Relaxed structures: Ge/Si0.8125Ge0.1875 on Si0.375Ge0.625(001)

Each layer is strained to the substrate's lattice, and an alloy is one quasirandom cell.

A superlattice of the two layers (Ge57Si39), relaxed in r2SCAN:
96
Lattice="7.8743 0 0 0 7.8743 0 0 0 33.3107" pbc="T T T"
Ge 0.011 3.94 0.706
Ge 3.926 3.94 0.7
Ge 0 7.87 0.706
Ge 3.937 7.87 0.7
Ge 5.904 0 2.138
Ge 1.97 3.942 2.148
Ge 5.904 3.937 2.129
Ge 1.97 7.869 2.14
Ge 1.969 1.967 3.566
Ge 5.905 1.97 3.564
Ge 1.969 5.907 3.575
Ge 5.905 5.904 3.564
Ge 0 1.968 4.995
Ge 3.938 1.968 4.997
Ge 3.939 5.906 4.999
Ge 7.873 5.906 4.997
Ge 3.939 0 6.427
Ge 7.873 0 6.426
Ge -0.001 3.937 6.426
Ge 3.938 3.937 6.427
Ge 1.968 0 7.856
Ge 5.906 0 7.857
Ge 1.968 3.937 7.856
Ge 5.906 3.937 7.857
Ge 1.968 1.969 9.287
Ge 5.906 1.968 9.287
Ge 1.968 5.905 9.287
Ge 5.906 5.906 9.287
Ge 0 1.969 10.717
Ge 3.938 1.969 10.717
Ge 0 5.906 10.717
Ge 3.937 5.906 10.717
Ge 0.001 0.001 12.147
Ge 3.936 0.001 12.147
Ge 3.939 3.937 12.147
Ge 7.872 3.937 12.147
Ge 1.969 0.002 13.58
Ge 5.906 0.001 13.575
Ge 1.969 3.936 13.572
Ge 5.906 3.937 13.583
Ge 1.97 1.974 15.01
Ge 5.905 1.963 15.011
Ge 1.97 5.901 15
Ge 5.905 5.912 15.009
Ge 0 1.969 16.446
Ge 3.937 1.969 16.447
Ge 0.006 5.906 16.439
Ge 3.931 5.906 16.439
Si 3.956 3.942 17.814
Si 7.855 3.942 17.815
Si 0.03 7.871 17.815
Si 3.908 7.871 17.814
Si 5.903 3.961 19.149
Ge 5.904 7.85 19.148
Si 1.971 -0.001 19.175
Ge 1.97 3.937 19.175
Si 1.97 1.945 20.536
Ge 5.905 1.995 20.535
Si 1.97 5.929 20.534
Si 5.905 5.882 20.524
Si 0.026 1.968 21.882
Si 3.912 1.968 21.891
Si 3.942 5.905 21.862
Si 7.87 5.905 21.852
Si 0.004 3.945 23.192
Si 3.934 3.944 23.208
Si 3.942 7.866 23.209
Si 7.871 7.866 23.192
Si 5.915 -0.001 24.537
Si 5.915 3.938 24.537
Si 1.961 3.966 24.521
Si 1.96 7.846 24.521
Ge 1.942 1.973 25.869
Si 5.932 1.965 25.87
Si 1.942 5.902 25.867
Si 5.931 5.91 25.868
Si 0.002 5.906 27.223
Ge 3.933 5.906 27.224
Ge 3.965 1.969 27.254
Si 7.848 1.969 27.25
Si 3.961 3.947 28.61
Si 7.848 3.945 28.566
Si 0.022 7.867 28.566
Si 3.913 7.866 28.61
Ge 1.959 3.938 29.945
Si 5.913 3.969 29.932
Ge 5.913 7.842 29.932
Si 1.959 7.873 29.945
Si 1.962 1.944 31.305
Ge 5.911 1.995 31.307
Si 1.962 5.929 31.304
Si 5.912 5.881 31.315
Si 3.911 1.968 32.645
Si 0.003 5.905 32.636
Si 3.934 5.905 32.626
Si 0.025 1.968 32.655
